Relaxed structures from a DFT study of the aqueous equilibrium [Ru(C2O4)(H2O)4]⁺ + C2O4²⁻ ⇌ [Ru(C2O4)2(H2O)2]⁻ + 2 H2O; ligand, in any protonation state: oxalate

They can include metastable forms and fragments. Learned potentials proposed many of the starting structures.

A dissolved species (4 C, 4 H, 10 O and 1 Ru atoms, charge -1, doublet), relaxed in B3LYP-D4 in a continuum of water:
19
pbc="F F F"
Ru -0.112 0.226 -0.006
O 1.428 -0.592 0.998
C 2.607 -0.332 0.527
O 3.658 -0.699 1.04
C 2.607 0.502 -0.792
O 1.436 0.883 -1.177
O 3.66 0.755 -1.369
O -1.614 -0.528 1.166
C -2.011 -1.712 0.841
O -2.875 -2.356 1.428
C -1.299 -2.306 -0.414
O -0.356 -1.559 -0.9
O -1.628 -3.395 -0.869
O -1.634 1.056 -1.182
O 0.11 2.02 1.052
H -2.544 0.837 -0.912
H -1.604 2.021 -1.304
H 0.848 2.588 0.768
H -0.676 2.59 1.106

A dissolved species (4 C, 6 H, 11 O and 1 Ru atoms, charge -1, doublet), relaxed in B3LYP-D4 in a continuum of water:
22
pbc="F F F"
Ru 0.464 -0.216 -0.537
O -0.609 -1.111 0.95
C 0.095 -1.464 1.972
O -0.35 -1.996 2.985
C 1.622 -1.174 1.84
O 1.978 -0.638 0.71
O 2.396 -1.455 2.745
O -2.566 1.313 2.279
C -2.071 1.435 1.146
O -2.634 1.147 0.046
C -0.655 2.083 1.072
O 0.239 1.585 0.273
O -0.439 3.097 1.737
O 0.749 -2.07 -1.438
O 1.706 0.671 -2.029
O -1.169 0.141 -1.745
H 1.362 0.575 -2.935
H -0.995 0.716 -2.51
H 0.172 -2.787 -1.119
H -1.844 0.619 -1.133
H 0.731 -2.1 -2.41
H 1.817 1.629 -1.899

A dissolved species (4 C, 4 H, 10 O and 1 Ru atoms, charge -1, doublet), relaxed in B3LYP-D4 in a continuum of water:
19
pbc="F F F"
Ru -0.102 0.072 -0.224
O 0.139 0.88 1.603
C -0.899 0.833 2.378
O -0.955 1.329 3.497
C -2.119 0.069 1.778
O -1.95 -0.329 0.562
O -3.135 -0.104 2.446
O 0.827 -1.567 0.482
C 2.085 -1.673 0.184
O 2.793 -2.627 0.484
C 2.665 -0.459 -0.605
O 1.791 0.439 -0.915
O 3.859 -0.415 -0.889
O -0.939 1.858 -0.933
O -0.44 -0.873 -2.063
H -1.849 2.037 -0.637
H -0.929 1.986 -1.897
H -1.175 -0.525 -2.597
H 0.332 -0.932 -2.654

A dissolved species (4 C, 6 H, 11 O and 1 Ru atoms, charge -1, doublet), relaxed in B3LYP-D4 in a continuum of water:
22
pbc="F F F"
Ru -0.196 -0.694 0.06
O 0.619 3.65 0.225
C 0.025 2.702 0.766
O -1.231 2.516 0.785
C 0.904 1.695 1.566
O 0.679 0.423 1.458
O 1.756 2.144 2.335
O 1.573 -1.414 -0.568
C 2.172 -0.687 -1.462
O 3.282 -0.926 -1.921
C 1.352 0.546 -1.95
O 0.21 0.694 -1.367
O 1.796 1.284 -2.825
O -2.024 0.128 0.56
O -0.476 -2.19 1.549
O -1.108 -1.921 -1.356
H -2.466 -0.25 1.338
H -1.825 1.118 0.749
H -0.767 -3.051 1.201
H -1.115 -1.959 2.245
H -1.167 -1.548 -2.254
H -1.993 -2.26 -1.134

A dissolved species (4 C, 6 H, 11 O and 1 Ru atoms, charge -1, doublet), relaxed in B3LYP-D4 in a continuum of water:
22
pbc="F F F"
Ru -0.247 -0.701 0.043
O 0.809 3.574 0.112
C 0.159 2.676 0.675
O -1.105 2.563 0.694
C 0.978 1.641 1.505
O 0.686 0.378 1.426
O 1.849 2.06 2.268
O 1.486 -1.512 -0.562
C 2.105 -0.845 -1.491
O 3.192 -1.158 -1.957
C 1.344 0.415 -2.008
O 0.214 0.635 -1.428
O 1.824 1.105 -2.904
O -2.025 0.216 0.552
O -0.625 -2.189 1.527
O -1.233 -1.882 -1.358
H -2.442 -0.112 1.366
H -1.773 1.202 0.7
H -1.563 -2.281 1.769
H -0.162 -2.008 2.364
H -2.056 -2.318 -1.077
H -1.415 -1.457 -2.215

A dissolved species (4 C, 6 H, 11 O and 1 Ru atoms, charge -1, doublet), relaxed in B3LYP-D4 in a continuum of water:
22
pbc="F F F"
Ru 0.333 -0.014 -0.216
O -2.605 -0.045 1.969
C -2.201 -1.186 1.616
O -1.674 -2.056 2.355
C -2.302 -1.536 0.12
O -1.335 -1.154 -0.646
O -3.282 -2.169 -0.29
O 0.176 0.971 -1.955
C 1.064 1.9 -2.146
O 1.095 2.638 -3.121
C 2.138 2.012 -1.02
O 1.956 1.205 -0.027
O 3.058 2.818 -1.116
O -0.768 1.426 0.742
O 1.447 -1.453 -1.193
O 0.749 -1.04 1.567
H -0.271 2.096 1.242
H -1.5 1.059 1.315
H 1.892 -1.156 -2.008
H 0.954 -2.261 -1.423
H 0.023 -1.595 1.946
H 1.052 -0.46 2.287

A dissolved species (4 C, 4 H, 10 O and 1 Ru atoms, charge -1, doublet), relaxed in B3LYP-D4 in a continuum of water:
19
pbc="F F F"
Ru -0.373 -0.393 -0.36
O -1.399 1.189 0.541
C -0.806 1.81 1.484
O -1.204 2.773 2.137
C 0.584 1.219 1.81
O 1.004 0.262 1.157
O 1.272 1.75 2.776
O 0.69 0.727 -1.704
C 1.577 0.065 -2.362
O 2.317 0.537 -3.225
C 1.682 -1.446 -1.983
O 0.847 -1.84 -1.073
O 2.51 -2.17 -2.526
O -1.376 -1.642 1.042
O -1.688 -0.72 -1.728
H 0.768 2.497 3.165
H -1.803 -2.421 0.645
H -2.078 -1.181 1.533
H -2.524 -1.016 -1.329

A dissolved species (4 C, 6 H, 11 O and 1 Ru atoms, charge -1, doublet), relaxed in B3LYP-D4 in a continuum of water:
22
pbc="F F F"
Ru -0.005 0.083 0.522
O -0.075 -0.015 -3.265
C -0.534 -1.19 -3.131
O -0.64 -2.065 -4.007
C -1.025 -1.495 -1.699
O -0.092 -1.452 -0.791
O -2.222 -1.67 -1.462
O 2.025 0.193 0.409
C 2.56 1.114 1.138
O 3.763 1.329 1.237
C 1.532 1.984 1.929
O 0.289 1.69 1.692
O 1.905 2.869 2.686
O -2.126 0.049 0.69
O -0.215 1.385 -1.086
O 0.252 -1.18 2.151
H -2.474 -0.631 0.066
H -2.447 -0.205 1.572
H -0.128 0.892 -1.981
H -1.09 1.809 -1.101
H -0.388 -1.91 2.226
H 1.137 -1.584 2.205

A dissolved species (4 C, 4 H, 10 O and 1 Ru atoms, charge -1, doublet), relaxed in B3LYP-D4 in a continuum of water:
19
pbc="F F F"
Ru -0.517 -0.033 -0.026
O -0.057 -1.07 1.708
C 0.927 -1.883 1.608
O 1.395 -2.616 2.473
C 1.568 -1.891 0.203
O 1.128 -1.146 -0.678
O 2.575 -2.679 -0.015
O 0.784 1.54 0.36
C 0.79 2.491 -0.506
O 1.441 3.531 -0.425
C -0.123 2.228 -1.748
O -0.781 1.12 -1.698
O -0.176 3.039 -2.67
O -2.122 1.057 0.774
O -1.667 -1.485 -0.617
H -2.841 0.5 1.122
H -2.569 -1.167 -0.786
H -2.538 1.649 0.123
H 2.783 -3.185 0.8

A dissolved species (4 C, 4 H, 10 O and 1 Ru atoms, charge -1, doublet), relaxed in B3LYP-D4 in a continuum of water:
19
pbc="F F F"
Ru -0.076 -0.067 0.281
O -1.111 -0.463 -1.394
C -1.926 0.468 -1.783
O -2.676 0.375 -2.747
C -1.884 1.767 -0.921
O -1.103 1.7 0.104
O -2.564 2.741 -1.232
O 1.472 0.438 -0.894
C 2.387 -0.471 -1.038
O 3.425 -0.317 -1.671
C 2.067 -1.827 -0.337
O 0.978 -1.824 0.354
O 2.828 -2.783 -0.459
O -1.684 -0.716 1.458
O 0.976 0.438 2.023
H -1.463 -1.017 2.357
H -2.418 -0.084 1.549
H 1.94 0.302 1.992
H 0.831 1.339 2.358

A dissolved species (4 C, 4 H, 10 O and 1 Ru atoms, charge -1, doublet), relaxed in B3LYP-D4 in a continuum of water:
19
pbc="F F F"
Ru 0.026 -0.188 0.264
O 1.848 0.672 0.445
C 1.854 1.968 0.437
O 2.842 2.666 0.628
C 0.463 2.612 0.135
O -0.497 1.76 -0.001
O 0.346 3.83 0.043
O -1.827 -0.809 -0.256
C -1.958 -1.218 -1.478
O -2.973 -1.714 -1.949
C -0.684 -1.009 -2.358
O 0.326 -0.52 -1.719
O -0.693 -1.302 -3.55
O 0.62 -2.187 0.574
O -0.337 0.111 2.316
H 1.184 -2.339 1.352
H -0.737 -0.64 2.788
H -0.898 0.883 2.511
H 1.093 -2.576 -0.183

A dissolved species (4 C, 6 H, 11 O and 1 Ru atoms, charge -1, doublet), relaxed in B3LYP-D4 in a continuum of water:
22
pbc="F F F"
Ru 0.52 -0.179 0.474
O -1.579 2.401 -0.446
C -2.262 1.417 -0.868
O -2.844 1.343 -1.964
C -2.461 0.22 0.11
O -1.447 -0.235 0.778
O -3.599 -0.225 0.268
O 0.559 -2.117 -0.058
C 0.319 -2.343 -1.315
O 0.229 -3.457 -1.814
C 0.165 -1.059 -2.186
O 0.249 0.048 -1.528
O -0.013 -1.146 -3.397
O 0.765 -0.563 2.553
O 2.589 -0.143 0.224
O 0.516 1.849 0.86
H 0.457 0.152 3.138
H 1.681 -0.747 2.823
H 3.086 0.462 0.802
H 2.898 0.018 -0.685
H -0.348 2.199 0.431
H 0.522 2.105 1.798

A dissolved species (4 C, 6 H, 11 O and 1 Ru atoms, charge -1, doublet), relaxed in B3LYP-D4 in a continuum of water:
22
pbc="F F F"
Ru 0.039 -0.698 -0.235
O -0.647 3.493 0.927
C -1.012 2.571 0.179
O -2.11 1.937 0.249
C -0.065 2.221 -1.008
O 0.169 0.977 -1.299
O 0.393 3.143 -1.684
O 2.037 -0.823 -0.096
C 2.554 -0.198 0.92
O 3.754 -0.12 1.144
C 1.514 0.456 1.882
O 0.284 0.306 1.524
O 1.888 1.047 2.89
O -0.083 -1.779 -2.071
O -2.016 -0.534 -0.248
O -0.09 -2.491 0.813
H -0.191 -1.197 -2.844
H -0.828 -2.402 -2.113
H -2.199 0.47 -0.112
H -2.44 -0.81 -1.078
H -0.232 -2.41 1.773
H -0.72 -3.157 0.487

A dissolved species (4 C, 4 H, 10 O and 1 Ru atoms, charge -1, quartet), relaxed in B3LYP-D4 in a continuum of water:
19
pbc="F F F"
Ru 0.003 -0.003 0
O -2.127 -2.898 -1.815
C -1.639 -1.886 -1.339
O -0.536 -1.847 -0.649
C -2.331 -0.499 -1.529
O -1.702 0.498 -0.977
O -3.376 -0.402 -2.154
O 2.128 2.891 1.821
C 1.643 1.879 1.34
O 0.545 1.841 0.643
C 2.334 0.492 1.533
O 1.705 -0.505 0.98
O 3.378 0.395 2.16
O 1.322 0.371 -2.037
O -1.318 -0.377 2.036
H 1.461 -0.478 -2.491
H -1.52 0.476 2.455
H 0.8 0.901 -2.662
H -0.773 -0.849 2.687

A dissolved species (4 C, 2 H, 9 O and 1 Ru atoms, charge -1, quartet), relaxed in B3LYP-D4 in a continuum of water:
16
pbc="F F F"
Ru -0.263 -0.051 0.153
O 0.335 -1.112 1.756
C 0.8 -0.41 2.753
O 1.246 -0.878 3.785
C 0.74 1.132 2.523
O 0.235 1.475 1.37
O 1.139 1.913 3.368
O -1.148 1.029 -1.302
C -1.769 0.332 -2.213
O -2.363 0.807 -3.167
C -1.695 -1.211 -1.995
O -1.036 -1.566 -0.926
O -2.219 -1.985 -2.777
O 1.802 -0.128 -0.953
H 2.458 0.44 -0.512
H 1.738 0.212 -1.862

A dissolved species (4 C, 8 O and 1 Ru atoms, charge -1, quartet), relaxed in B3LYP-D4 in a continuum of water:
13
pbc="F F F"
Ru -0.001 0 0
O -1.938 2.789 2.146
C -1.166 2.099 1.513
O -1.443 0.929 0.993
C 0.304 2.538 1.231
O 0.963 1.648 0.532
O 0.752 3.593 1.63
O -0.755 -3.586 -1.645
C -0.307 -2.535 -1.239
O -0.968 -1.643 -0.544
C 1.169 -2.102 -1.506
O 1.447 -0.935 -0.98
O 1.943 -2.795 -2.132

A dissolved species (4 C, 6 H, 11 O and 1 Ru atoms, charge -1, quartet), relaxed in B3LYP-D4 in a continuum of water:
22
pbc="F F F"
Ru -0.505 -0.379 -0.493
O -1.258 -0.274 1.384
C -2.545 -0.381 1.524
O -3.144 -0.335 2.588
C -3.303 -0.585 0.172
O -2.525 -0.621 -0.854
O -4.525 -0.695 0.151
O 4.281 1.705 0.985
C 3.606 0.584 0.794
O 4.09 -0.51 0.972
C 2.141 0.815 0.32
O 1.474 -0.252 0.135
O 1.783 1.99 0.175
O -0.861 2.139 -0.541
O 0.007 -0.479 -2.32
O -0.278 -2.842 -0.043
H 0.498 -3.185 -0.515
H -0.724 -0.551 -2.957
H 0.088 2.295 -0.332
H 3.694 2.465 0.78
H -0.962 2.394 -1.471
H -1.032 -3.297 -0.452

A dissolved species (4 C, 6 H, 11 O and 1 Ru atoms, charge -1, quartet), relaxed in B3LYP-D4 in a continuum of water:
22
pbc="F F F"
Ru -0.2 -0.128 -0.39
O -1.167 1.367 -1.318
C -2.408 1.099 -1.623
O -3.146 1.845 -2.241
C -2.911 -0.293 -1.122
O -2.019 -0.985 -0.468
O -4.052 -0.662 -1.339
O 1.777 1.525 2.701
C 2.193 0.636 1.927
O 2.372 -0.586 2.201
C 2.488 1.064 0.476
O 1.529 0.928 -0.394
O 3.584 1.544 0.189
O 0.693 -1.724 0.587
O -0.944 0.885 1.732
O 0.418 -1.131 -2.504
H 0.464 -2.099 -2.43
H -1.319 0.195 2.304
H 0.104 -2.389 0.982
H -0.172 1.23 2.224
H 1.4 -1.463 1.258
H 1.318 -0.857 -2.75

A dissolved species (4 C, 4 H, 10 O and 1 Ru atoms, charge -1, quartet), relaxed in B3LYP-D4 in a continuum of water:
19
pbc="F F F"
Ru -0.763 -0.188 -0.124
O 1.883 -2.423 1.081
C 2.598 -2.115 0.026
O 3.738 -2.519 -0.116
C 1.963 -1.208 -1.08
O 0.674 -1.188 -1.14
O 2.719 -0.634 -1.85
O -2.287 0.86 0.745
C -2.908 1.71 -0.005
O -3.854 2.407 0.337
C -2.33 1.793 -1.453
O -1.341 0.967 -1.661
O -2.784 2.563 -2.281
O -0.451 -1.384 1.352
O 0.714 1.524 0.644
H 0.956 -2.007 1.157
H -0.771 -1.11 2.228
H 1.648 1.277 0.542
H 0.595 1.673 1.597

A dissolved species (4 C, 4 H, 10 O and 1 Ru atoms, charge -1, quartet), relaxed in B3LYP-D4 in a continuum of water:
19
pbc="F F F"
Ru -0.026 -0.038 0.051
O 0.737 1.088 -1.454
C 1.872 1.666 -1.186
O 2.492 2.377 -1.962
C 2.417 1.386 0.25
O 1.66 0.611 0.971
O 3.471 1.874 0.625
O -1.723 -0.671 -0.861
C -2.474 -1.453 -0.141
O -3.533 -1.936 -0.512
C -1.916 -1.751 1.287
O -0.779 -1.176 1.55
O -2.529 -2.469 2.06
O -1.244 1.893 0.933
O 1.146 -2.014 -0.815
H -0.846 2.719 0.611
H 1.941 -2.177 -0.28
H -2.148 1.897 0.578
H 1.483 -1.824 -1.706

A dissolved species (4 C, 2 H, 9 O and 1 Ru atoms, charge -1, quartet), relaxed in B3LYP-D4 in a continuum of water:
16
pbc="F F F"
Ru -0.202 0.129 0.162
O 0.82 1.808 0.601
C 0.437 2.88 -0.036
O 0.95 3.979 0.079
C -0.771 2.649 -0.996
O -1.229 3.558 -1.666
O -1.219 1.423 -0.997
O -1.431 -1.454 -0.02
C -1.168 -2.462 0.766
O -1.786 -3.512 0.782
C 0.039 -2.22 1.725
O 0.607 -1.055 1.58
O 0.39 -3.071 2.524
O 1.363 -0.526 -1.461
H 2.172 -0.867 -1.042
H 1.028 -1.261 -2.003

A dissolved species (4 C, 4 H, 10 O and 1 Ru atoms, charge -1, quartet), relaxed in B3LYP-D4 in a continuum of water:
19
pbc="F F F"
Ru 0.082 -0.048 -0.005
O -0.385 1.853 -0.533
C -1.633 2.181 -0.362
O -2.106 3.277 -0.618
C -2.528 1.037 0.214
O -1.896 -0.077 0.443
O -3.718 1.218 0.416
O 0.552 -1.946 0.529
C 1.801 -2.271 0.36
O 2.278 -3.365 0.619
C 2.693 -1.127 -0.218
O 2.059 -0.014 -0.451
O 3.884 -1.304 -0.42
O -0.402 -0.855 -2.27
O 0.595 0.692 2.282
H -0.475 -0.098 -2.875
H -1.282 -1.268 -2.284
H 0.621 1.663 2.304
H -0.14 0.451 2.87

A dissolved species (4 C, 4 H, 10 O and 1 Ru atoms, charge -1, quartet), relaxed in B3LYP-D4 in a continuum of water:
19
pbc="F F F"
Ru 0.071 0.105 -0.192
O -1.284 -0.754 -1.499
C -1.086 -2.003 -1.774
O -1.771 -2.68 -2.529
C 0.141 -2.621 -1.038
O 0.799 -1.767 -0.307
O 0.432 -3.799 -1.162
O 1.887 1.079 -0.074
C 1.844 2.365 -0.219
O 2.813 3.111 -0.21
C 0.403 2.928 -0.412
O -0.521 2.009 -0.445
O 0.197 4.125 -0.522
O 0.682 -0.03 2.16
O -1.953 -0.048 1.135
H 0.305 -0.814 2.593
H 1.644 -0.149 2.219
H -1.927 -0.796 1.753
H -2.677 -0.26 0.522

A dissolved species (4 C, 2 H, 9 O and 1 Ru atoms, charge -1, quartet), relaxed in B3LYP-D4 in a continuum of water:
16
pbc="F F F"
Ru 0.145 0.085 0.247
O 0.118 -1.598 1.354
C -0.953 -1.774 2.078
O -1.167 -2.746 2.781
C -1.984 -0.607 1.978
O -1.62 0.356 1.177
O -3.027 -0.63 2.609
O 0.297 1.913 -0.587
C 1.438 2.171 -1.164
O 1.708 3.213 -1.737
C 2.475 1.01 -1.067
O 2.043 -0.036 -0.419
O 3.583 1.111 -1.566
O -0.731 -0.956 -1.661
H -0.637 -0.395 -2.451
H -1.687 -1.117 -1.572

A dissolved species (4 C, 6 H, 11 O and 1 Ru atoms, charge -1, quartet), relaxed in B3LYP-D4 in a continuum of water:
22
pbc="F F F"
Ru -0.078 0.244 -0.393
O 0.838 -1.778 4.108
C 0.283 -1.575 3.016
O -0.968 -1.528 2.793
C 1.167 -1.379 1.764
O 1.083 -0.203 1.206
O 1.857 -2.298 1.327
O 1.492 3 -2.837
C 0.859 2.137 -2.254
O 1.234 1.568 -1.14
C -0.503 1.619 -2.816
O -1.053 0.676 -2.105
O -0.971 2.078 -3.844
O -1.474 -1.055 0.365
O 1.134 -1.608 -1.478
O -1.237 1.977 0.854
H -1.374 -1.268 1.38
H -2.408 -0.935 0.128
H 0.51 -2.248 -1.856
H 1.556 -2.072 -0.728
H -1.141 1.813 1.807
H -0.805 2.834 0.703

A dissolved species (4 C, 2 H, 9 O and 1 Ru atoms, charge -1, quartet), relaxed in B3LYP-D4 in a continuum of water:
16
pbc="F F F"
Ru 0.155 0.095 0.229
O 0.054 -1.583 1.336
C -1.034 -1.723 2.044
O -1.291 -2.69 2.74
C -2.019 -0.519 1.936
O -1.61 0.431 1.141
O -3.07 -0.505 2.554
O 0.371 1.903 -0.632
C 1.539 2.13 -1.169
O 1.851 3.157 -1.744
C 2.547 0.948 -1.02
O 2.069 -0.081 -0.378
O 3.674 1.02 -1.48
O -0.706 -0.866 -1.727
H -1.401 -1.518 -1.532
H -1.13 -0.201 -2.297

A dissolved species (4 C, 6 H, 11 O and 1 Ru atoms, charge -1, quartet), relaxed in B3LYP-D4 in a continuum of water:
22
pbc="F F F"
Ru -0.023 0.279 -0.372
O -0.816 -1.447 2.865
C 0.441 -1.56 3.015
O 1.049 -1.796 4.072
C 1.26 -1.405 1.713
O 1.201 -0.225 1.158
O 1.879 -2.356 1.24
O 1.564 2.899 -2.953
C 0.913 2.09 -2.315
O 1.322 1.506 -1.222
C -0.519 1.668 -2.775
O -1.083 0.772 -2.016
O -1.025 2.154 -3.773
O -1.437 -0.951 0.466
O 0.994 -1.645 -1.534
O -0.913 2.115 0.936
H -1.292 -1.167 1.473
H -2.376 -0.785 0.281
H 0.303 -2.245 -1.859
H 1.438 -2.133 -0.812
H -1.764 2.414 0.573
H -1.117 1.818 1.839

A dissolved species (4 C, 2 H, 9 O and 1 Ru atoms, charge -1, quartet), relaxed in B3LYP-D4 in a continuum of water:
16
pbc="F F F"
Ru -0.023 0.297 0.428
O 0.619 -1.512 0.983
C 1.904 -1.608 1.204
O 2.49 -2.644 1.456
C 2.655 -0.243 1.128
O 1.875 0.769 0.861
O 3.856 -0.169 1.316
O -0.23 0.002 -1.741
C -1.394 -0.388 -2.127
O -1.727 -0.632 -3.283
C -2.434 -0.547 -0.966
O -1.974 -0.23 0.202
O -3.575 -0.93 -1.191
O -0.619 2.297 0.368
H -1.458 2.548 0.792
H 0.036 2.989 0.569

A dissolved species (4 C, 6 H, 11 O and 1 Ru atoms, charge -1, quartet), relaxed in B3LYP-D4 in a continuum of water:
22
pbc="F F F"
Ru -0.016 -0.205 0.213
O -1.359 1.595 -0.258
C -2.34 1.3 -1.016
O -3.161 2.089 -1.498
C -2.479 -0.223 -1.335
O -1.597 -0.984 -0.76
O -3.376 -0.642 -2.056
O 1.035 0.791 -1.352
C 2.112 1.387 -0.981
O 2.84 2.067 -1.699
C 2.467 1.185 0.524
O 1.632 0.426 1.172
O 3.459 1.698 1.02
O -1.233 0.507 2.218
O -0.13 -1.947 1.53
O 1.368 -1.971 -0.986
H -1.49 1.424 2.032
H -0.653 0.553 2.996
H -0.052 -2.8 1.07
H 0.556 -1.954 2.219
H 1.601 -1.561 -1.835
H 0.817 -2.734 -1.222

A dissolved species with 12 outer waters (4 C, 28 H, 22 O and 1 Ru atoms, charge -1, doublet), relaxed in B3LYP-D4 in a continuum of water:
55
pbc="F F F"
Ru 0.985 0.265 0.695
O 1.521 -1.486 -0.236
C 1.914 -2.42 0.554
O 2.222 -3.558 0.198
C 1.976 -2.006 2.057
O 1.55 -0.806 2.313
O 2.398 -2.788 2.901
O -0.919 -0.289 1.128
C -1.628 0.605 1.73
O -2.794 0.439 2.091
C -0.906 1.96 1.991
O 0.337 1.97 1.676
O -1.533 2.916 2.453
O 2.901 0.937 0.42
O 0.348 1.13 -1.05
H 0.871 0.793 -1.825
H 3.427 0.663 -0.393
H 2.932 1.93 0.503
H 0.207 2.13 -1.116
O -0.065 3.689 -1.313
H 0.713 4.116 -1.704
H -0.253 4.203 -0.484
O -1.787 -3.397 -0.974
H -1.63 -3.32 -0.003
H -1.794 -2.468 -1.302
O 4.265 0.256 -1.735
H 4.722 1.023 -2.113
H 3.515 0.068 -2.345
O 2.523 3.534 0.925
H 1.646 3.271 1.276
H 2.32 4.047 0.127
O -3.851 -2.121 2.518
H -4.528 -2.315 1.852
H -3.542 -1.212 2.306
O -1.317 -3.018 1.736
H -1.023 -2.099 1.572
H -2.234 -2.883 2.068
O -0.595 5.094 0.975
H -0.937 4.424 1.609
H -1.322 5.723 0.858
O 0.574 -4.116 -2.155
H 1.255 -3.927 -1.479
H -0.282 -3.933 -1.689
O 0.118 -2.125 -3.974
H -0.052 -2.48 -4.86
H 0.345 -2.901 -3.398
O -1.656 -0.864 -2.174
H -1.072 -1.209 -2.884
H -1.113 -0.209 -1.702
O 1.812 -0.387 -2.723
H 1.3 -0.873 -3.407
H 1.78 -0.994 -1.951
O -4.53 2.054 3.601
H -3.88 1.548 3.07
H -5.236 1.418 3.789

A dissolved species with 12 outer waters (4 C, 28 H, 22 O and 1 Ru atoms, charge -1, doublet), relaxed in B3LYP-D4 in a continuum of water:
55
pbc="F F F"
Ru -0.069 -0.126 -0.264
O 0.435 -2.046 -0.858
C 0.8 -2.802 0.102
O 1.232 -3.957 -0.034
C 0.702 -2.18 1.527
O 0.273 -0.951 1.547
O 1.011 -2.821 2.52
O -2.038 -0.488 0.031
C -2.71 0.488 0.541
O -3.908 0.431 0.822
C -1.889 1.786 0.796
O -0.655 1.714 0.473
O -2.446 2.779 1.278
O 1.921 0.294 -0.45
O -0.449 0.624 -2.129
H 0.104 0.201 -2.855
H 2.43 -0.25 -1.116
H 2.135 1.265 -0.569
H -0.324 1.62 -2.196
O 3.168 -1.15 -2.309
H 3.181 -2.143 -2.222
H 4.068 -0.887 -2.554
O -0.699 4.842 1.856
H -1.342 4.13 1.616
H -0.703 5.446 1.098
O 1.723 3.488 1.946
H 1.52 2.631 2.389
H 0.866 3.98 1.935
O -5.182 -2.06 1.054
H -4.776 -1.175 0.914
H -5.746 -2.199 0.278
O -5.728 2.319 1.807
H -5.013 1.735 1.473
H -5.289 3.169 1.961
O 0.042 3.217 -2.191
H 0.304 3.542 -3.065
H 0.871 3.214 -1.652
O 1.127 1.101 3.248
H 0.842 0.34 2.698
H 1.856 0.76 3.787
O 2.247 2.904 -0.59
H 2.083 3.165 0.367
H 3.109 3.275 -0.83
O 3.093 -3.848 -2.094
H 2.751 -4.222 -2.921
H 2.382 -4.005 -1.432
O 1.05 -0.556 -3.941
H 1.879 -0.757 -3.442
H 1.32 0.026 -4.668
O -2.604 -3.201 0.764
H -2.243 -2.34 0.481
H -3.552 -2.985 0.897
O 2.326 -5.767 1.789
H 1.92 -5.091 1.202
H 2.594 -6.478 1.189

A dissolved species (2 C, 8 H, 8 O and 1 Ru atoms, charge +1, doublet), relaxed in B3LYP-D4 in a continuum of water:
19
pbc="F F F"
Ru 0.265 -0.174 -0.046
O 0.023 1.7 -0.742
C -0.959 2.355 -0.202
O -1.267 3.505 -0.481
C -1.755 1.55 0.868
O -1.311 0.344 1.075
O -2.712 2.042 1.447
O -0.969 -0.843 -1.528
O 1.947 -0.613 -1.225
O 1.52 0.529 1.405
O 0.468 -2.114 0.758
H -1.044 -1.808 -1.64
H -1.871 -0.474 -1.545
H 2.193 -1.552 -1.311
H 1.926 -0.252 -2.129
H 1.988 -0.134 1.944
H 1.151 1.195 2.014
H -0.328 -2.449 1.207
H 0.736 -2.808 0.13

A dissolved species (2 C, 10 H, 9 O and 1 Ru atoms, charge +1, doublet), relaxed in B3LYP-D4 in a continuum of water:
22
pbc="F F F"
Ru 0.758 -0.272 0.56
O -3.053 -0.085 -2.087
C -2.778 1.127 -1.632
O -3.436 2.119 -1.856
C -1.497 1.174 -0.759
O -0.925 0.055 -0.577
O -1.15 2.284 -0.327
O 0.527 -2.285 0.11
O 2.48 -0.691 1.73
O -0.266 -0.42 2.172
O 1.952 -0.104 -1.197
O 1.098 1.736 0.829
H -3.864 -0.062 -2.633
H 0.266 2.191 0.499
H -0.361 -2.539 -0.198
H 0.765 -2.909 0.819
H 2.257 -0.848 2.665
H 2.974 -1.48 1.447
H -1.191 -0.159 2.019
H 1.471 -0.134 -2.042
H 2.708 -0.709 -1.288
H 1.265 2.011 1.747

A dissolved species (2 C, 8 H, 8 O and 1 Ru atoms, charge +1, doublet), relaxed in B3LYP-D4 in a continuum of water:
19
pbc="F F F"
Ru 0.089 -0.034 0.295
O -1.025 1.473 -0.438
C -1.277 1.39 -1.709
O -1.941 2.199 -2.341
C -0.653 0.145 -2.408
O 0.01 -0.642 -1.612
O -0.797 -0.044 -3.607
O -1.612 -1.087 0.706
O 1.767 1.062 -0.097
O 0.156 0.678 2.275
O 1.228 -1.663 0.998
H -2.167 -1.342 -0.054
H -1.514 -1.873 1.273
H 1.927 1.319 -1.023
H 2.61 0.741 0.271
H -0.557 1.297 2.512
H 0.171 0.001 2.974
H 1.692 -2.168 0.308
H 1.895 -1.454 1.676

A dissolved species (2 C, 10 H, 9 O and 1 Ru atoms, charge +1, doublet), relaxed in B3LYP-D4 in a continuum of water:
22
pbc="F F F"
Ru 0.393 0.121 -0.968
O -1.616 -0.56 4.049
C -1.904 -0.579 2.758
O -3.021 -0.78 2.339
C -0.679 -0.319 1.841
O -0.916 -0.346 0.601
O 0.414 -0.118 2.406
O 0.307 2.15 -0.42
O 0.482 -1.916 -1.476
O 1.557 0.467 -2.457
O -1.315 0.339 -2.122
O 1.992 -0.089 0.33
H 1.932 1.363 -2.417
H 2.457 -0.939 0.231
H -1.4 -0.281 -2.868
H 0.985 2.403 0.23
H 0.833 -2.072 -2.371
H -1.479 1.228 -2.482
H 0.422 2.764 -1.167
H 1.59 -0.089 1.253
H -0.657 -0.38 4.158
H -0.38 -2.367 -1.449

A dissolved species (2 C, 10 H, 9 O and 1 Ru atoms, charge +1, doublet), relaxed in B3LYP-D4 in a continuum of water:
22
pbc="F F F"
Ru 0.015 -0.192 0.626
O 0.646 0.363 -1.174
C -0.001 1.071 -2.046
O -1.135 1.535 -1.885
C 0.775 1.322 -3.394
O 1.921 0.828 -3.482
O 0.156 1.996 -4.246
O -0.51 -0.821 2.523
O 1.898 -1.106 0.829
O 0.806 1.51 1.416
O -1.816 0.794 0.491
O -0.787 -1.876 -0.186
H -1.459 -0.901 2.729
H -0.066 -1.61 2.882
H 2.416 -1.064 0.005
H 1.863 -2.049 1.069
H 1.586 1.417 1.992
H 0.19 2.132 1.845
H -1.794 1.169 -0.442
H -2.583 0.198 0.541
H -1.752 -1.99 -0.128
H -0.371 -2.729 0.034

A dissolved species (2 C, 10 H, 9 O and 1 Ru atoms, charge +1, doublet), relaxed in B3LYP-D4 in a continuum of water:
22
pbc="F F F"
Ru -0.365 -0.085 -0.511
O 1.161 0.551 0.614
C 1.272 0.488 1.9
O 0.397 0.07 2.672
C 2.646 1.003 2.469
O 3.538 1.263 1.63
O 2.707 1.095 3.715
O 0.861 0.345 -2.15
O -1.075 1.833 -0.552
O -1.566 -0.484 1.122
O -1.903 -0.683 -1.77
O 0.366 -1.989 -0.461
H 0.491 0.122 -3.023
H 1.141 1.276 -2.205
H -1.689 2.087 0.161
H -1.459 2.143 -1.392
H -1.884 -1.403 1.158
H -0.942 -0.348 1.907
H -1.726 -0.688 -2.728
H -2.338 -1.527 -1.556
H 0.292 -2.515 -1.278
H 0.076 -2.554 0.279
